Relaxed structures: I222 Ag2BaSnSe4(010) on P-3m1 CaMg2Sb2(10-11)

2 cells of Ag2BaSnSe4(010) on 3 of CaMg2Sb2(10-11), with [101] along [1-10-1]; the film is strained by +2.4% and −2.3% in the plane and +0.5% along its normal. The learned potential PET-MAD placed the film on the substrate, for up to three pairs of terminations. DFT then relaxed up to 6 Å on each side of the interface, with the rest of the substrate held and the rest of the film rigid, and the same atoms of each slab alone.

The interface (24 Ag, 12 Ba, 21 Ca, 42 Mg, 42 Sb, 48 Se and 12 Sn atoms), relaxed in r2SCAN+rVV10:
201
Lattice="-6.9777 -8.547 0 6.9777 -8.547 0 0 0 60.48" pbc="T T F"
Mg -0.001 -15.059 6.78
Mg -2.327 -6.512 6.78
Mg 2.325 -6.512 6.78
Sb -2.327 -13.6 7.145
Sb 2.325 -13.6 7.145
Sb -0.001 -5.053 7.145
Ca -4.653 -11.338 7.621
Ca -0.001 -11.338 7.621
Ca 4.65 -11.338 7.621
Sb -2.327 -9.122 7.715
Sb 2.324 -9.122 7.715
Sb -0.001 -0.575 7.715
Mg -4.653 -7.731 8.587
Mg -0.001 -7.731 8.587
Mg 4.651 -7.731 8.587
Mg -2.324 -13.239 9.985
Mg 2.328 -13.239 9.985
Mg 0.002 -4.692 9.985
Sb 0 -11.76 10.759
Sb -2.326 -3.213 10.759
Sb 2.325 -3.213 10.759
Ca -2.325 -9.47 11.024
Ca 2.326 -9.47 11.024
Ca 0 -0.923 11.024
Sb -4.652 -7.227 11.372
Sb 0 -7.228 11.372
Sb 4.652 -7.228 11.372
Mg 0 -14.324 12.119
Mg -2.326 -5.777 12.119
Mg 2.326 -5.777 12.119
Mg -4.652 -11.313 13.556
Mg 0 -11.313 13.556
Mg 4.652 -11.313 13.556
Sb -2.326 -9.862 14.303
Sb 2.326 -9.862 14.303
Sb 0 -1.315 14.303
Ca -4.652 -7.595 14.614
Ca 0 -7.595 14.614
Ca 4.652 -7.595 14.614
Sb 0 -13.876 14.925
Sb -2.326 -5.329 14.925
Sb 2.326 -5.329 14.925
Mg -2.326 -12.425 15.672
Mg 2.326 -12.425 15.672
Mg 0 -3.878 15.672
Mg -2.326 -9.414 17.109
Mg 2.326 -9.414 17.109
Mg 0 -0.867 17.109
Sb -4.652 -7.963 17.856
Sb 0 -7.963 17.856
Sb 4.652 -7.963 17.856
Ca 0 -14.243 18.167
Ca -2.326 -5.697 18.167
Ca 2.326 -5.697 18.167
Sb -2.326 -11.977 18.478
Sb 2.326 -11.977 18.478
Sb 0 -3.43 18.478
Mg -4.652 -10.526 19.225
Mg 0 -10.526 19.225
Mg 4.652 -10.526 19.225
Mg -4.652 -7.515 20.662
Mg 0 -7.515 20.662
Mg 4.652 -7.515 20.662
Sb 0 -14.611 21.409
Sb -2.326 -6.064 21.409
Sb 2.326 -6.064 21.409
Ca -2.326 -12.345 21.72
Ca 2.326 -12.345 21.72
Ca 0 -3.798 21.72
Sb -4.652 -10.078 22.031
Sb 0 -10.078 22.031
Sb 4.652 -10.078 22.031
Mg -2.326 -8.627 22.778
Mg 2.326 -8.627 22.778
Mg 0 -0.08 22.778
Mg 0 -14.164 24.215
Mg -2.326 -5.617 24.215
Mg 2.326 -5.616 24.215
Sb 2.323 -12.721 24.95
Sb 0.002 -4.189 24.925
Sb -2.327 -12.72 24.96
Ca 4.652 -10.452 25.248
Ca -4.655 -10.466 25.295
Ca 0 -10.442 25.27
Sb 0.013 -16.695 25.599
Sb -2.347 -8.161 25.604
Sb 2.337 -8.163 25.594
Mg -4.643 -6.674 26.421
Mg 0.004 -6.739 26.363
Mg 4.643 -6.703 26.39
Mg -2.311 -12.167 27.743
Mg 2.317 -12.146 27.723
Mg 0 -3.678 27.688
Sb 4.68 -10.764 28.413
Sb 0.003 -10.702 28.464
Sb -4.689 -10.829 28.573
Ca 0.012 -0.039 28.709
Ca -2.358 -8.605 28.793
Ca 2.383 -8.633 28.818
Sb -0.005 -6.37 29.249
Sb 4.683 -6.28 29.282
Sb -4.655 -6.242 29.351
Mg 2.297 -4.853 29.577
Mg -2.283 -4.733 29.6
Mg -0.003 -13.205 29.678
Se -3.212 -8.95 31.71
Se 3.272 -9.074 31.815
Se -0.894 -3.846 31.757
Se -0.486 -12.481 32.143
Ag -5.372 -9.23 32.999
Ag 1.259 -3.627 33.036
Sn -2.03 -10.697 33.141
Sn 4.81 -10.65 33.121
Ba 4.782 -6.487 33.238
Ag 1.375 -9.22 33.427
Ba -2.057 -6.434 33.495
Ag 1.532 -12.16 33.559
Se -0.487 -0.622 34.401
Se -3.668 -12.176 34.473
Se -0.692 -9.312 34.835
Se 3.614 -12.061 34.911
Se -0.069 -13.561 35.607
Se 2.881 -7.972 35.624
Se -4.164 -7.933 35.61
Se 0.034 -4.994 35.618
Ba 1.399 -2.179 37.006
Sn 1.385 -14.998 37.096
Ag -2.106 -13.518 37.079
Ba 1.4 -10.748 37.119
Ag -2.11 -7.964 37.126
Ag 4.956 -7.97 37.054
Sn 1.442 -6.493 37.099
Ag -2.025 -4.98 37.139
Se -0.006 -16.515 38.574
Se 2.836 -13.524 38.571
Se -0.006 -7.968 38.574
Se 2.836 -4.977 38.571
Se -0.657 -12.243 39.358
Se -3.492 -9.261 39.358
Se 3.485 -9.261 39.358
Se -0.657 -3.696 39.358
Ag 1.413 -12.269 40.845
Sn -2.072 -10.75 40.849
Sn 4.905 -10.75 40.849
Ag -5.56 -9.23 40.845
Ag 1.418 -9.23 40.845
Ba -2.077 -6.476 40.842
Ba 4.901 -6.476 40.842
Ag 1.413 -3.722 40.845
Se -3.495 -12.242 42.333
Se 3.483 -12.242 42.333
Se -0.653 -9.25 42.329
Se 6.325 -9.25 42.329
Se -0.003 -13.534 43.116
Se -4.145 -7.969 43.117
Se 2.832 -7.969 43.117
Se -0.003 -4.988 43.116
Sn 1.417 -15.024 44.607
Ag -2.071 -13.503 44.603
Ba 1.412 -10.75 44.601
Ag -2.076 -7.996 44.604
Ag 4.902 -7.996 44.604
Sn 1.417 -6.477 44.607
Ag -2.071 -4.956 44.603
Ba 1.412 -2.203 44.601
Se -0.006 -16.515 46.092
Se 2.836 -13.524 46.088
Se -0.006 -7.968 46.092
Se 2.836 -4.977 46.088
Se -0.657 -12.243 46.876
Se -3.492 -9.261 46.875
Se 3.485 -9.261 46.875
Se -0.657 -3.696 46.876
Ag 1.413 -12.269 48.363
Sn -2.072 -10.75 48.366
Sn 4.905 -10.75 48.366
Ag -5.56 -9.23 48.362
Ag 1.418 -9.23 48.362
Ba -2.077 -6.476 48.36
Ba 4.901 -6.476 48.36
Ag 1.413 -3.722 48.363
Se -3.504 -12.237 49.837
Se 3.474 -12.237 49.837
Se -0.644 -9.255 49.833
Se 6.334 -9.255 49.833
Se -0.086 -13.585 50.773
Se -4.059 -7.917 50.775
Se 2.918 -7.917 50.775
Se -0.086 -5.038 50.773
Ba 1.41 -10.751 51.991
Ba 1.41 -2.204 51.991
Ag -2.224 -13.553 52.143
Ag -1.914 -7.944 52.136
Ag 5.064 -7.944 52.136
Ag -2.224 -5.006 52.143
Sn 1.419 -15.023 52.298
Sn 1.419 -6.476 52.298
Se 0.084 -16.678 53.669
Se 2.749 -13.361 53.666
Se 0.084 -8.131 53.669
Se 2.749 -4.814 53.666

The strained slab of I222 Ag2BaSnSe4(010) alone (24 Ag, 12 Ba, 48 Se and 12 Sn atoms), relaxed in r2SCAN+rVV10:
96
Lattice="-6.9777 -8.547 0 6.9777 -8.547 0 0 0 35.84" pbc="T T F"
Se -0.749 -12.41 6.961
Se -3.401 -9.095 6.96
Se 3.575 -9.095 6.961
Se -0.749 -3.863 6.96
Sn -2.076 -10.752 8.328
Sn 4.902 -10.752 8.327
Ag 1.236 -12.202 8.503
Ag -5.383 -9.301 8.507
Ag 1.593 -9.3 8.509
Ag 1.236 -3.655 8.502
Ba -2.077 -6.479 8.652
Ba 4.9 -6.478 8.652
Se -3.592 -12.186 9.844
Se 3.386 -12.186 9.844
Se -0.561 -9.317 9.846
Se -0.56 -0.769 9.844
Se -0.021 -13.55 10.826
Se -4.131 -7.955 10.829
Se 2.847 -7.955 10.829
Se -0.02 -5.004 10.826
Sn 1.413 -15.025 12.311
Ag -2.105 -13.513 12.264
Ba 1.412 -10.752 12.268
Ag -2.037 -7.998 12.255
Ag 4.94 -7.999 12.257
Sn 1.413 -6.478 12.311
Ag -2.107 -4.967 12.261
Ba 1.411 -2.205 12.267
Se -0.007 -16.519 13.778
Se 2.835 -13.528 13.775
Se -0.007 -7.972 13.778
Se 2.834 -4.981 13.775
Se -0.658 -12.247 14.562
Se -3.493 -9.265 14.562
Se 3.484 -9.265 14.562
Se -0.658 -3.7 14.562
Ag 1.412 -12.274 16.049
Ag -5.561 -9.234 16.049
Ag 1.416 -9.234 16.049
Ba -2.078 -6.481 16.046
Ba 4.899 -6.481 16.046
Ag 1.412 -3.726 16.049
Sn -2.074 -10.755 16.052
Sn 4.904 -10.755 16.052
Se -3.496 -12.246 17.537
Se 3.482 -12.246 17.537
Se -0.654 -9.255 17.533
Se 6.323 -9.255 17.533
Se -0.005 -13.539 18.32
Se -4.147 -7.974 18.321
Se 2.831 -7.974 18.321
Se -0.005 -4.992 18.32
Sn 1.415 -15.028 19.811
Ag -2.073 -13.508 19.807
Ba 1.41 -10.754 19.805
Ag -2.077 -8 19.808
Ag 4.901 -8 19.808
Sn 1.415 -6.481 19.811
Ag -2.073 -4.961 19.807
Ba 1.411 -2.207 19.805
Se -0.007 -16.519 21.296
Se 2.835 -13.528 21.292
Se -0.007 -7.972 21.296
Se 2.834 -4.981 21.292
Se -0.658 -12.247 22.08
Se -3.493 -9.265 22.079
Se 3.484 -9.265 22.079
Se -0.658 -3.7 22.08
Ag 1.412 -12.274 23.567
Sn -2.074 -10.755 23.57
Sn 4.904 -10.755 23.57
Ag -5.561 -9.234 23.566
Ag 1.416 -9.234 23.566
Ba -2.078 -6.481 23.564
Ba 4.899 -6.481 23.564
Ag 1.412 -3.726 23.567
Se -3.505 -12.242 25.041
Se 3.473 -12.242 25.041
Se -0.645 -9.259 25.037
Se 6.332 -9.259 25.037
Se -0.088 -13.589 25.977
Se -4.061 -7.921 25.979
Se 2.917 -7.921 25.979
Se -0.088 -5.042 25.977
Ba 1.409 -10.756 27.195
Ba 1.409 -2.209 27.195
Ag -2.225 -13.557 27.347
Ag -1.915 -7.948 27.34
Ag 5.063 -7.948 27.34
Ag -2.225 -5.01 27.347
Sn 1.418 -15.028 27.502
Sn 1.418 -6.481 27.502
Se 0.082 -16.683 28.873
Se 2.748 -13.366 28.87
Se 0.082 -8.136 28.873
Se 2.748 -4.819 28.87
